Relaxed surfaces of As3Ni4P2 (P-6m2)

Miller indices refer to the conventional cell with roughly a = 3.6 Å, c = 11.8 Å. A slab's termination, or an adsorbate's site, needn't be the most stable one. Unless it was free, the lattice is the bulk crystal's, which may come from another functional.

A (10-11) slab (24 As, 32 Ni and 16 P atoms), relaxed in r2SCAN with the first 30 atoms held:
72
Lattice="7.1534 0 0 1.7884 12.0555 0 0 0 25.6015" pbc="T T F"
Ni 3.577 5.975 10.645
Ni 7.153 5.975 10.645
P 1.788 2.723 10.849
P 5.365 2.723 10.849
As 3.577 0.305 11.274
As 7.153 0.305 11.274
Ni 3.577 8.44 11.3
Ni 7.153 8.44 11.3
P 1.788 4.823 11.407
P 5.365 4.823 11.407
Ni 3.577 10.896 11.953
Ni 7.153 10.896 11.953
Ni 1.788 1.305 12.608
Ni 5.365 1.305 12.608
As 1.788 9.403 12.624
As 5.365 9.403 12.624
As 3.577 6.71 12.977
As 7.153 6.71 12.977
Ni 1.788 5.179 13.638
Ni 5.365 5.179 13.638
P 3.577 1.927 13.842
P 7.153 1.927 13.842
Ni 1.788 7.644 14.294
Ni 5.365 7.644 14.294
As 3.577 11.564 14.268
As 7.153 11.564 14.268
P 3.577 4.027 14.4
P 7.153 4.027 14.4
Ni 1.788 10.1 14.947
Ni 5.365 10.1 14.947
As 7.177 8.128 7.025
As 3.56 8.287 7.089
Ni 5.331 6.843 7.839
Ni 1.792 6.682 7.884
P 4.276 3.514 8.048
P 6.473 3.526 8.024
As 5.367 0.724 8.207
As 1.79 1.112 8.308
P 3.639 5.573 8.385
P 7.07 5.607 8.377
Ni 1.737 9.123 8.381
Ni 5.434 9.19 8.389
Ni 1.885 11.669 9.061
Ni 5.275 11.672 9.053
As 3.575 10.113 9.467
As 7.167 10.271 9.516
Ni 3.619 2.065 9.633
Ni 7.113 2.073 9.625
As 5.371 7.501 10.03
As 1.782 7.501 10.054
Ni 3.578 0.563 15.527
Ni 7.154 0.548 15.565
As 3.576 8.734 15.734
As 7.153 8.739 15.736
As 5.364 5.842 15.977
As 1.784 5.998 16.134
P 1.806 1.334 16.567
P 5.349 1.341 16.561
Ni 3.559 4.409 16.565
Ni 7.166 4.406 16.567
Ni 3.679 11.148 16.719
Ni 7.052 11.148 16.709
Ni 3.728 6.887 17.213
Ni 6.995 6.891 17.213
P 1.787 3.308 17.294
P 5.362 3.33 17.289
Ni 3.149 9.113 18.01
Ni 7.574 9.118 18.011
As 1.787 11.012 18.141
As 5.369 10.508 18.288
As 1.783 7.331 18.607
As 5.359 8.014 18.648

A (10-11) slab (12 As, 16 Ni and 8 P atoms), relaxed in r2SCAN with the first 14 atoms held:
36
Lattice="3.5767 0 0 1.7884 12.0555 0 0 0 25.9702" pbc="T T F"
Ni 1.788 6.771 11.013
P 3.577 3.519 11.217
As 1.788 1.1 11.643
Ni 1.788 9.235 11.669
P 3.577 5.619 11.776
Ni 1.788 11.692 12.322
Ni 3.577 2.101 12.977
As 3.577 10.198 12.993
As 1.788 7.506 13.346
Ni 3.577 5.975 14.007
P 1.788 2.723 14.211
As 3.577 0.305 14.636
Ni 3.577 8.44 14.662
P 1.788 4.823 14.769
As 1.788 9.08 7.414
P 1.788 4.468 7.902
Ni 3.577 7.679 8.21
As 3.575 1.629 8.548
P 1.789 6.451 8.737
Ni 3.576 10.013 8.753
Ni 3.576 3.887 8.924
Ni 1.788 0.377 9.404
As 1.788 10.973 9.902
Ni 1.788 2.767 10.086
As 3.577 8.32 10.402
Ni 3.577 10.927 15.303
Ni 1.789 1.335 15.982
As 1.789 9.481 15.955
As 3.577 6.869 16.511
Ni 1.789 5.332 16.903
P 3.577 2.188 16.962
P 3.577 4.192 17.487
Ni 1.788 7.819 17.647
As 3.576 11.577 17.659
Ni 1.788 10.222 18.124
As 3.577 8.75 18.929

A (10-13) slab (15 As, 20 Ni and 10 P atoms), relaxed in r2SCAN with the first 17 atoms held:
45
Lattice="3.5767 0 0 1.7884 14.9027 0 0 0 26.4008" pbc="T T F"
Ni 3.577 8.115 11.08
Ni 1.788 14.027 11.833
Ni 1.788 4.19 11.911
As 3.577 5.858 11.921
P 3.577 2.828 12.146
As 1.788 11.715 12.631
As 1.788 8.465 12.679
Ni 3.577 10.102 12.665
P 3.577 14.101 13.213
Ni 1.788 6.183 13.501
Ni 3.577 2.258 14.333
As 1.788 3.926 14.342
Ni 3.577 12.096 14.255
P 1.788 0.897 14.568
As 3.577 6.533 15.101
Ni 1.788 8.171 15.086
As 3.577 9.784 15.052
As 3.577 0.195 7.615
As 1.788 12.037 7.749
Ni 3.577 13.566 8.004
P 1.788 3.242 8.146
Ni 3.577 2.24 8.707
Ni 1.788 9.977 8.852
As 1.788 7.714 9.342
Ni 1.788 0.776 9.41
Ni 3.577 6.119 9.626
P 1.788 4.74 9.675
As 3.577 10.34 10.215
Ni 1.788 12.037 10.258
As 3.577 13.558 10.268
P 3.577 1.161 10.706
P 1.788 12.157 15.618
Ni 3.577 4.275 15.952
Ni 1.788 0.334 16.713
Ni 1.788 10.204 16.729
As 3.577 2.038 16.756
P 1.788 13.974 16.884
Ni 3.577 6.363 17.383
As 1.788 7.865 17.516
As 1.788 4.758 17.706
P 3.577 10.714 17.932
Ni 1.788 2.469 18.079
Ni 1.788 13.7 19.018
P 3.577 12.391 19.144
As 1.788 0.398 19.207

A (11-22) slab (18 As, 24 Ni and 12 P atoms), relaxed in r2SCAN:
54
Lattice="6.195 0 0 0 12.1874 0 0 0 24.002" pbc="T T F"
As 0.89 8.189 7.191
P 2.478 3.464 7.276
As 5.07 10.231 7.51
Ni 2.994 9.115 7.599
As 1.225 0.582 8.112
Ni 3.197 11.576 8.249
P 1.727 5.007 8.491
Ni 0.048 6.414 8.52
As 4.075 7.405 8.606
Ni 0.969 2.823 8.751
Ni 3.203 2.011 8.879
P 5.083 2.997 9.219
Ni 5.993 8.797 9.249
As 1.947 9.99 9.384
Ni 6.147 11.298 9.531
P 5.028 5.069 9.909
As 4.166 0.268 10.079
Ni 2.946 5.879 10.163
As 0.985 7.235 10.534
Ni 6.169 1.521 10.582
P 2.015 2.436 10.747
Ni 3.16 8.306 10.748
As 5.12 9.646 11.202
Ni 3.031 10.752 11.421
P 1.951 4.478 11.554
Ni 6.121 5.433 11.85
As 0.981 11.902 11.762
Ni 3.023 0.981 12.152
As 4.078 6.699 12.24
P 5.048 1.936 12.448
Ni 6.129 7.85 12.581
As 2.022 8.956 12.8
P 5.113 3.979 13.255
Ni 0.063 10.296 13.254
Ni 3.072 4.893 13.42
As 4.083 11.367 13.468
Ni 6.044 0.535 13.839
As 1.069 6.146 13.923
P 1.93 1.345 14.093
Ni 3.05 7.304 14.471
As 5.044 8.611 14.618
P 1.985 3.417 14.783
Ni 2.896 9.805 14.753
Ni 0.106 4.403 15.123
Ni 4.067 3.591 15.251
As 0.978 11.197 15.396
Ni 3.146 0 15.482
P 4.825 1.407 15.511
Ni 0.099 7.025 15.753
As 4.322 5.833 15.89
Ni 6.092 9.486 16.403
As 1.972 8.371 16.492
P 5.576 2.95 16.726
As 3.987 10.413 16.811

A (10-10) slab (12 As, 16 Ni and 8 P atoms), relaxed in r2SCAN with the first 13 atoms held:
36
Lattice="3.5767 0 0 0 11.6508 0 0 0 25.3376" pbc="T T F"
Ni 0 1.271 11.12
Ni 0 3.821 11.12
Ni 0 7.83 11.12
Ni 0 10.38 11.12
As 1.788 0 12.153
P 1.788 4.739 12.153
P 1.788 6.912 12.153
As 0 2.511 13.185
As 0 9.14 13.185
Ni 1.788 1.271 14.218
Ni 1.788 3.821 14.218
Ni 1.788 7.83 14.218
Ni 1.788 10.38 14.218
As 0 2.551 7.076
As 0 9.1 7.076
Ni 1.788 1.283 8.108
Ni 1.788 10.367 8.108
Ni 1.788 3.72 8.207
Ni 1.788 7.931 8.207
As 0 0 8.902
P 0 4.73 9.007
P 0 6.921 9.007
As 1.788 2.475 10.138
As 1.788 9.176 10.138
P 0 4.744 15.142
P 0 6.907 15.142
As 0 0 15.231
As 1.788 2.384 16.387
As 1.788 9.267 16.387
Ni 0 3.795 17.118
Ni 0 7.856 17.118
Ni 0 1.199 17.275
Ni 0 10.452 17.275
P 1.788 4.782 17.953
P 1.788 6.869 17.953
As 1.788 0 18.349

A (20-21) slab (21 As, 28 Ni and 14 P atoms), relaxed in r2SCAN with the first 26 atoms held:
63
Lattice="3.5767 0 0 1.7884 23.5065 0 0 0 25.5695" pbc="T T F"
As 1.788 13.358 10.722
Ni 3.577 6.945 10.911
As 3.577 22.554 10.903
Ni 3.577 9.473 11.247
P 1.788 3.745 11.528
Ni 3.577 11.993 11.582
As 1.788 19.929 11.596
P 1.788 5.899 11.814
Ni 3.577 14.521 11.918
As 3.577 1.401 12.258
As 1.788 10.597 12.438
Ni 3.577 18.494 12.447
Ni 3.577 21.022 12.783
Ni 1.788 0.035 13.118
As 3.577 7.971 13.131
P 1.788 15.294 13.063
P 1.788 17.448 13.349
Ni 1.788 2.563 13.454
As 3.577 12.95 13.793
Ni 1.788 6.537 13.982
As 1.788 22.146 13.974
Ni 1.788 9.065 14.318
P 3.577 3.337 14.598
Ni 1.788 11.585 14.653
As 3.577 19.521 14.666
P 3.577 5.491 14.884
As 3.577 8.814 7.062
As 3.577 13.842 7.702
Ni 1.788 7.523 8.019
P 3.577 4.279 8.133
Ni 1.788 9.92 8.27
Ni 1.788 12.44 8.555
As 3.577 20.345 8.59
P 3.577 6.36 8.691
Ni 1.788 14.842 8.986
As 1.788 1.529 9.127
Ni 1.788 3.815 9.206
As 3.577 11.076 9.225
Ni 1.788 18.985 9.526
Ni 1.788 21.42 9.812
P 3.577 15.713 9.944
Ni 3.577 0.398 10.138
As 1.788 8.43 10.112
P 3.577 17.884 10.211
Ni 3.577 2.86 10.51
Ni 1.788 14.113 14.994
Ni 1.788 18.143 15.428
As 1.788 0.871 15.453
As 3.577 10.24 15.478
Ni 1.788 20.655 15.769
P 3.577 15.076 15.864
Ni 1.788 23.042 16.137
P 3.577 17.115 16.197
Ni 3.577 2.141 16.423
As 1.788 7.696 16.351
Ni 3.577 6.204 16.944
As 1.788 12.539 16.902
As 3.577 21.69 16.991
Ni 3.577 8.788 17.344
P 1.788 3.023 17.358
Ni 3.577 11.242 17.532
P 1.788 5.109 17.63
As 1.788 9.873 18.505

A (10-12) slab (24 As, 32 Ni and 16 P atoms), relaxed in r2SCAN with the first 30 atoms held:
72
Lattice="7.1534 0 0 0 13.1954 0 0 0 24.9197" pbc="T T F"
As 1.788 12.989 10.933
As 5.365 12.989 10.933
P 0 2.245 11.067
P 3.577 2.245 11.067
As 0 7.1 11.31
As 3.577 7.1 11.31
Ni 0 11.409 11.263
Ni 3.577 11.409 11.263
Ni 1.788 5.459 11.607
Ni 5.365 5.459 11.607
As 1.788 9.802 11.578
As 5.365 9.802 11.578
P 0 4.164 12.088
P 3.577 4.164 12.088
Ni 0 0.465 12.46
Ni 3.577 0.465 12.46
Ni 1.788 7.71 12.804
Ni 5.365 7.71 12.804
As 0 11.535 13.668
As 3.577 11.535 13.668
P 1.788 0.791 13.802
P 5.365 0.791 13.802
As 1.788 5.646 14.045
As 5.365 5.646 14.045
Ni 1.788 9.955 13.998
Ni 5.365 9.955 13.998
Ni 0 4.005 14.342
Ni 3.577 4.005 14.342
As 0 8.348 14.312
As 3.577 8.348 14.312
As 0 1.181 7.978
As 3.577 11.506 7.975
As 3.577 1.004 8.09
As 0 11.205 8.111
P 2.073 3.652 8.353
P 5.08 3.652 8.353
As 1.785 8.433 8.502
As 5.368 8.433 8.502
Ni 1.654 12.917 8.613
Ni 5.5 12.917 8.613
Ni 0 3.236 8.923
Ni 0 6.823 9.043
Ni 3.577 6.88 9.032
P 1.824 5.517 9.342
P 5.33 5.517 9.342
Ni 1.876 10.661 9.366
Ni 5.277 10.661 9.366
Ni 1.866 1.888 9.773
Ni 5.288 1.888 9.773
Ni 0 9.093 10.082
Ni 3.577 9.059 10.138
P 1.781 2.782 14.773
P 5.372 2.782 14.773
Ni 1.846 12.257 15.234
Ni 5.308 12.257 15.234
Ni 0 6.272 15.583
Ni 3.577 6.269 15.591
P 0 12.817 16.334
P 3.577 13.107 16.343
As 1.731 9.999 16.471
As 5.423 9.999 16.471
Ni 0 8.545 16.602
Ni 3.577 8.574 16.556
As 0 4.303 16.827
As 3.577 4.259 16.846
Ni 1.774 2.765 16.944
Ni 5.379 2.765 16.944
Ni 3.577 11.12 16.946
As 1.793 7.024 17.109
As 5.36 7.024 17.109
P 0 1.486 17.188
P 3.577 1.596 17.585

A (11-23) slab (21 As, 28 Ni and 14 P atoms), relaxed in r2SCAN with the first 22 atoms held:
63
Lattice="6.195 0 0 3.0975 12.8267 0 0 0 25.0192" pbc="T T F"
P 2.065 2.808 10.623
As 7.228 7.554 10.839
Ni 6.195 11.737 10.797
As 1.033 0.037 11.315
Ni 3.098 8.68 11.358
P 2.065 4.782 11.532
Ni 3.098 1.227 11.863
Ni 6.195 5.616 11.915
As 5.163 9.835 11.889
P 5.163 2.06 12.247
Ni 3.098 10.989 12.421
As 4.13 6.806 12.463
As 7.228 12.116 12.94
Ni 6.195 7.932 12.982
P 5.163 4.034 13.156
Ni 6.195 0.479 13.488
Ni 3.098 4.868 13.54
As 8.26 9.087 13.514
P 2.065 1.312 13.872
Ni 6.195 10.241 14.045
As 7.228 6.058 14.088
As 4.13 11.368 14.564
P 2.569 4.159 7.244
As 8.101 12.083 7.184
As 7.004 9.17 7.338
As 1.1 1.373 7.766
Ni 2.955 0.067 7.894
Ni 2.814 10.148 8.132
As 5.114 10.896 8.258
Ni 2.114 7.772 8.532
Ni 0.972 3.494 8.639
P 1.797 5.646 8.55
Ni 3.21 2.555 8.706
Ni 6.093 6.988 8.821
P 5.064 3.525 9.138
Ni 3.311 12.446 9.131
As 4.182 8.307 9.159
As 4.25 0.655 9.624
Ni 6.271 9.415 9.74
P 5.031 5.495 10.003
Ni 6.202 1.941 10.291
As 8.27 10.63 10.284
Ni 3.016 6.333 10.365
P 1.965 3.362 14.654
Ni 3.159 7.155 14.725
Ni 6.128 4.176 15.117
Ni 6.29 12.645 15.087
As 4.933 8.629 15.176
P 5.331 0.545 15.52
Ni 2.775 9.517 15.757
Ni 6.016 6.793 15.914
P 5.341 2.559 16.333
Ni 3.43 3.469 16.274
Ni 1.863 5.332 16.293
As 4.166 5.628 16.449
Ni 6.461 9.329 16.698
Ni 3.373 11.862 16.712
As 8.003 7.636 16.908
P 2.139 0.118 17.022
As 7.206 11.426 16.997
As 4.329 9.865 17.554
As 6.927 3.61 17.703
P 2.556 2.137 17.778

A (10-15) slab (36 As, 48 Ni and 24 P atoms), relaxed in r2SCAN with the first 36 atoms held:
108
Lattice="7.1534 0 0 1.7884 19.3806 0 0 0 24.1187" pbc="T T F"
P 3.577 17.76 10.714
P 7.153 17.76 10.714
As 1.788 6.179 10.777
As 5.365 6.179 10.777
P 1.788 13.978 10.84
P 5.365 13.978 10.84
Ni 1.788 19.137 10.827
Ni 5.365 19.137 10.827
Ni 1.788 3.765 11.003
Ni 5.365 3.765 11.003
Ni 3.577 7.768 11.172
Ni 7.153 7.768 11.172
As 1.788 1.369 11.253
As 5.365 1.369 11.253
Ni 1.788 11.776 11.348
Ni 5.365 11.776 11.348
As 1.788 9.339 11.542
As 5.365 9.339 11.542
As 3.577 3.703 12.639
As 7.153 3.703 12.639
P 1.788 15.285 12.576
P 5.365 15.285 12.576
P 3.577 11.503 12.702
P 7.153 11.503 12.702
Ni 3.577 16.661 12.689
Ni 7.153 16.661 12.689
Ni 3.577 1.289 12.865
Ni 7.153 1.289 12.865
Ni 1.788 5.293 13.034
Ni 5.365 5.293 13.034
As 1.788 18.274 13.115
As 5.365 18.274 13.115
Ni 3.577 9.301 13.21
Ni 7.153 9.301 13.21
As 3.577 6.863 13.405
As 7.153 6.863 13.405
P 1.792 3.331 6.995
P 5.367 3.435 6.973
As 1.788 11.011 6.985
As 5.366 10.981 6.984
Ni 3.541 4.664 7.233
Ni 7.196 4.659 7.236
As 5.368 6.242 7.317
As 1.791 6.318 7.41
P 6.049 18.577 7.367
P 8.261 18.575 7.366
Ni 5.386 8.622 7.5
Ni 1.769 8.672 7.481
Ni 7.147 12.495 7.529
Ni 3.584 12.485 7.554
As 1.793 14.123 7.641
As 5.362 14.132 7.645
Ni 1.737 16.53 7.828
Ni 5.416 16.533 7.829
P 3.674 0.776 8.807
P 7.058 0.775 8.806
Ni 1.788 2.087 8.901
As 3.574 8.641 8.875
As 7.158 8.666 8.912
Ni 5.366 2.247 8.957
P 7.154 16.304 9.021
P 3.576 16.418 8.975
Ni 3.585 6.249 9.163
Ni 7.143 6.26 9.155
Ni 1.812 10.298 9.349
Ni 5.345 10.297 9.339
As 3.551 3.816 9.36
As 7.179 3.823 9.366
Ni 7.154 14.147 9.49
Ni 3.577 14.208 9.478
As 3.579 11.818 9.717
As 7.154 11.763 9.678
P 3.574 12.908 14.393
P 7.151 12.906 14.391
As 5.365 1.246 14.528
As 1.788 1.254 14.532
Ni 1.785 14.206 14.516
Ni 5.362 14.206 14.516
P 1.789 9.211 14.609
P 5.365 9.212 14.609
Ni 3.578 18.234 14.735
Ni 7.154 18.233 14.737
Ni 3.582 2.764 14.831
Ni 7.148 2.764 14.831
Ni 1.788 6.952 15.047
Ni 5.365 6.954 15.047
As 3.574 15.861 15.035
As 7.151 15.855 15.02
As 1.791 4.501 15.347
As 5.368 4.519 15.373
P 1.792 10.662 16.194
P 5.367 10.659 16.198
Ni 3.58 11.967 16.316
Ni 7.155 11.965 16.314
P 3.578 6.495 16.387
P 7.153 6.496 16.388
Ni 1.779 15.852 16.421
Ni 5.37 15.854 16.42
As 1.789 18.199 16.541
As 5.368 18.201 16.542
Ni 1.791 0.465 16.679
Ni 5.37 0.466 16.679
Ni 3.57 4.331 16.748
Ni 7.167 4.332 16.748
As 1.789 13.502 16.865
As 5.373 13.503 16.865
As 3.58 1.977 17.129
As 7.159 1.98 17.13

A (10-12) slab (36 As, 48 Ni and 24 P atoms), relaxed in r2SCAN with the first 48 atoms held:
108
Lattice="10.7301 0 0 0 13.1954 0 0 0 25.264" pbc="T T F"
As 1.788 12.989 10.933
As 5.365 12.989 10.933
As 8.942 12.989 10.933
P 0 2.245 11.067
P 3.577 2.245 11.067
P 7.153 2.245 11.067
As 0 7.1 11.31
As 3.577 7.1 11.31
As 7.153 7.1 11.31
Ni 0 11.409 11.263
Ni 3.577 11.409 11.263
Ni 7.153 11.409 11.263
Ni 1.788 5.459 11.607
Ni 5.365 5.459 11.607
Ni 8.942 5.459 11.607
As 1.788 9.802 11.578
As 5.365 9.802 11.578
As 8.942 9.802 11.578
P 0 4.164 12.088
P 3.577 4.164 12.088
P 7.153 4.164 12.088
Ni 0 0.465 12.46
Ni 3.577 0.465 12.46
Ni 7.153 0.465 12.46
Ni 1.788 7.71 12.804
Ni 5.365 7.71 12.804
Ni 8.942 7.71 12.804
As 0 11.535 13.668
As 3.577 11.535 13.668
As 7.153 11.535 13.668
P 1.788 0.791 13.802
P 5.365 0.791 13.802
P 8.942 0.791 13.802
As 1.788 5.646 14.045
As 5.365 5.646 14.045
As 8.942 5.646 14.045
Ni 1.788 9.955 13.998
Ni 5.365 9.955 13.998
Ni 8.942 9.955 13.998
Ni 0 4.005 14.342
Ni 3.577 4.005 14.342
Ni 7.153 4.005 14.342
As 0 8.348 14.312
As 3.577 8.348 14.312
As 7.153 8.348 14.312
P 1.788 2.71 14.823
P 5.365 2.71 14.823
P 8.942 2.71 14.823
As 0.023 11.171 7.836
As 10.646 1.269 7.919
As 3.362 0.835 8.068
As 7.178 0.813 8.107
P 1.832 3.801 8.212
P 5.712 3.61 8.33
P 8.493 3.637 8.325
As 1.762 8.306 8.468
As 8.947 8.327 8.465
As 5.324 8.588 8.536
As 3.78 10.976 8.489
Ni 9.193 12.837 8.634
Ni 1.392 12.901 8.634
As 7.074 11.329 8.674
Ni 5.211 12.746 8.689
Ni 3.695 2.979 8.856
Ni 10.6 3.274 8.975
Ni 10.677 6.781 9.044
Ni 3.666 6.893 9.029
Ni 7.105 6.88 9.047
P 5.382 5.473 9.331
P 8.855 5.469 9.34
P 1.85 5.615 9.342
Ni 9.079 10.503 9.26
Ni 1.722 10.591 9.294
Ni 5.537 1.8 9.734
Ni 8.791 1.845 9.716
Ni 1.775 1.865 9.802
Ni 0.04 9.022 10.134
Ni 3.594 9.13 10.13
Ni 7.115 9.13 10.086
Ni 8.92 12.242 15.133
Ni 1.818 12.214 15.212
Ni 5.317 12.227 15.215
Ni 3.641 6.294 15.436
Ni 10.677 6.304 15.6
Ni 7.103 6.306 15.694
P 7.132 12.797 16.344
P 3.562 13.016 16.331
Ni 1.871 4.903 16.369
As 1.668 9.904 16.447
P 10.7 12.706 16.367
Ni 10.372 8.723 16.542
Ni 7.7 8.85 16.466
As 5.547 9.862 16.475
Ni 3.586 8.501 16.601
As 7.152 4.195 16.745
Ni 3.614 10.989 16.752
Ni 1.524 2.562 16.947
As 9.067 10.639 16.937
Ni 8.924 2.621 16.977
Ni 5.287 2.755 16.97
As 10.535 4.34 17.115
As 8.919 6.968 17.116
As 5.235 6.858 17.167
As 1.669 7.155 17.184
As 3.954 4.668 17.254
P 7.077 1.433 17.356
P 3.445 1.595 17.398
P 10.584 1.251 17.51

A (11-20) slab (36 As, 48 Ni and 24 P atoms), relaxed in r2SCAN:
108
Lattice="6.195 0 0 0 23.3015 0 0 0 24.7101" pbc="T T F"
P 5.407 7.31 6.739
As 1.694 7.703 6.95
As 1.288 2.968 6.974
As 4.946 0.287 7.136
Ni 2.822 1.305 7.512
Ni 3.389 3.807 7.57
P 4.776 5.443 7.667
As 4.573 9.53 7.797
Ni 2.398 9.383 8.454
As 4.029 20.787 8.537
As 1.977 22.794 8.478
Ni 0.394 1.366 8.576
Ni 4.036 7.323 8.588
As 2.039 11.718 8.578
As 4.245 14.215 8.603
Ni 5.992 3.932 8.767
Ni 5.889 22.185 8.798
As 4.376 2.172 8.853
Ni 0.171 7.907 8.859
Ni 0.128 10.429 8.948
Ni 6.175 12.897 8.943
P 1.843 16.488 8.887
P 1.914 4.553 8.967
P 2.009 6.746 9.047
Ni 6.13 15.441 9.043
P 1.705 18.544 9.041
Ni 6.056 19.67 9.085
Ni 3.187 12.984 10.357
Ni 3.167 22.078 10.439
As 5.106 11.596 10.485
As 1.074 14.107 10.525
Ni 3.107 15.504 10.472
Ni 2.977 19.587 10.522
As 0.987 21.076 10.518
As 5.168 0.054 10.637
Ni 3.141 1.293 10.638
As 1.06 2.446 10.596
P 5.151 6.984 10.566
As 1.073 9.137 10.614
Ni 2.993 10.489 10.6
P 5.094 16.44 10.624
P 4.988 18.62 10.593
Ni 3.055 3.827 10.736
P 5.125 4.776 10.673
Ni 3.047 7.827 10.777
P 2.051 16.437 12.223
P 1.947 18.616 12.226
Ni 0.052 10.447 12.285
As 2.081 11.78 12.335
Ni 6.145 12.95 12.265
As 4.115 14.188 12.251
Ni 0.021 15.489 12.316
Ni 6.086 19.571 12.273
As 4.092 20.96 12.331
As 2.081 0.129 12.375
Ni 6.145 1.299 12.445
Ni 0.021 3.838 12.394
Ni 6.086 7.921 12.437
As 4.092 9.309 12.379
Ni 0.052 22.098 12.425
As 4.115 2.538 12.459
P 2.051 4.786 12.487
P 1.947 6.965 12.484
Ni 3.047 19.478 13.933
Ni 3.055 15.478 13.974
P 5.125 16.427 14.037
P 5.094 4.789 14.086
P 4.988 6.969 14.117
As 5.168 11.705 14.073
Ni 3.141 12.944 14.072
As 1.06 14.097 14.114
P 5.151 18.635 14.144
As 1.073 20.787 14.096
Ni 2.993 22.14 14.11
As 1.074 2.457 14.185
Ni 3.107 3.853 14.238
Ni 2.977 7.936 14.188
As 0.987 9.425 14.192
As 5.106 23.247 14.225
Ni 3.167 10.427 14.271
Ni 3.187 1.333 14.353
Ni 6.056 8.019 15.625
Ni 6.13 3.791 15.667
P 1.705 6.893 15.669
P 1.914 16.204 15.743
P 2.009 18.397 15.663
Ni 6.175 1.246 15.767
P 1.843 4.837 15.823
Ni 0.128 22.079 15.762
Ni 5.889 10.534 15.912
As 4.376 13.822 15.857
Ni 5.992 15.582 15.943
Ni 0.171 19.558 15.851
As 2.039 0.067 16.132
As 4.245 2.565 16.107
Ni 0.394 13.016 16.135
Ni 4.036 18.974 16.122
As 4.029 9.137 16.173
As 1.977 11.143 16.232
Ni 2.398 21.034 16.256
As 4.573 21.181 16.913
P 4.776 17.094 17.043
Ni 3.389 15.458 17.14
Ni 2.822 12.956 17.198
As 4.946 11.938 17.574
As 1.288 14.618 17.736
As 1.694 19.354 17.76
P 5.407 18.96 17.971
